Relaxed surfaces of Mo2Ti2C3 (R-3m)

Miller indices refer to the conventional cell with roughly a = 3.0 Å, c = 29.3 Å. A slab's termination, or an adsorbate's site, needn't be the most stable one. Unless it was free, the lattice is the bulk crystal's, which may come from another functional.

A (0001) slab (3 C, 2 Mo and 2 Ti atoms), relaxed in RPBE:
7
Lattice="3.0533 0 0 -1.5267 2.6443 0 0 0 22.1567" pbc="T T F"
Mo 0 0 7.358
C 0 1.763 8.495
Ti 1.527 0.881 9.827
C 0 0 11.078
Ti 0 1.763 12.33
C 1.527 0.881 13.661
Mo 0 0 14.799

A (0001) slab with CO added as an adsorbate (10 C, 6 Mo, 1 O and 6 Ti atoms), relaxed in RPBE with the first 12 atoms held:
23
Lattice="0 5.2885 0 -4.58 2.6443 0 0 0 22.1567" pbc="T T F"
Mo 0 0 6.108
Mo -1.527 2.644 6.108
Mo -3.053 5.289 6.108
C -3.053 1.763 7.245
C 0 1.763 7.245
C -1.527 4.407 7.245
Ti -1.527 0.881 8.577
Ti -3.053 3.526 8.577
Ti 0 3.526 8.577
C 0 0 9.828
C -1.527 2.644 9.828
C -3.053 5.289 9.828
Ti -3.054 1.763 11.083
Ti 0 1.762 11.083
Ti -1.526 4.407 11.083
C -1.543 0.891 12.402
C -3.036 3.535 12.402
C 0 3.506 12.402
Mo -1.527 2.644 13.543
Mo -3.053 5.289 13.543
Mo -4.579 2.644 13.558
C -4.575 2.641 15.587
O -4.571 2.639 16.754
